Relaxed surfaces of Sr5NiBi2 (Pbam)

Miller indices refer to the conventional cell with roughly a = 8.8 Å, b = 13.1 Å, c = 4.9 Å. A slab's termination, or an adsorbate's site, needn't be the most stable one. Unless it was free, the lattice is the bulk crystal's, which may come from another functional.

A (100) slab with N added as an adsorbate (8 Bi, 1 N, 4 Ni and 20 Sr atoms, net moment 0.7 μB), relaxed in RPBE with the first 24 atoms held:
33
Lattice="4.9822 0 0 0 13.5467 0 0 0 32.3453" pbc="T T F"
Sr 2.491 12.411 6.5
Sr 0 2.583 7.029
Sr 0 6.913 7.612
Bi 2.491 9.209 7.701
Ni 0 0.011 8.206
Bi 2.491 4.461 8.541
Sr 0 10.87 9.503
Sr 2.491 0.985 9.81
Sr 2.491 7.753 10.859
Sr 0 4.165 11.212
Bi 2.491 11.182 12.156
Ni 0 6.754 12.675
Sr 0 13.545 12.666
Bi 2.491 2.371 13.185
Sr 0 9.419 14.003
Sr 2.491 5.738 14.284
Sr 2.491 12.511 15.562
Sr 0 2.645 15.842
Bi 2.491 9.144 16.661
Sr 0 6.771 17.179
Ni 0 13.528 17.171
Bi 2.491 4.408 17.689
Sr 0 10.938 18.634
Sr 2.491 0.98 18.986
N 0 0.011 18.93
Sr 2.491 7.634 20.056
Sr 0 3.965 20.331
Bi 2.491 10.911 21.37
Sr 0 13.497 21.581
Ni 0 6.625 21.691
Bi 2.491 2.324 22.141
Sr 0 9.218 22.864
Sr 2.491 5.418 23.355

A (100) slab (8 Bi, 4 Ni and 20 Sr atoms), relaxed in RPBE with the first 24 atoms held:
32
Lattice="4.9822 0 0 0 13.5467 0 0 0 32.3453" pbc="T T F"
Sr 2.491 12.411 6.5
Sr 0 2.583 7.029
Sr 0 6.913 7.612
Bi 2.491 9.209 7.701
Ni 0 0.011 8.206
Bi 2.491 4.461 8.541
Sr 0 10.87 9.503
Sr 2.491 0.985 9.81
Sr 2.491 7.753 10.859
Sr 0 4.165 11.212
Bi 2.491 11.182 12.156
Ni 0 6.754 12.675
Sr 0 13.545 12.666
Bi 2.491 2.371 13.185
Sr 0 9.419 14.003
Sr 2.491 5.738 14.284
Sr 2.491 12.511 15.562
Sr 0 2.645 15.842
Bi 2.491 9.144 16.661
Sr 0 6.771 17.179
Ni 0 13.528 17.171
Bi 2.491 4.408 17.689
Sr 0 10.938 18.634
Sr 2.491 0.98 18.986
Sr 2.491 7.753 20.034
Sr 0 4.094 20.343
Bi 2.491 11.23 21.307
Ni 0 6.78 21.642
Bi 2.491 2.435 22.146
Sr 0 0.14 22.234
Sr 0 9.353 22.816
Sr 2.491 5.639 23.344
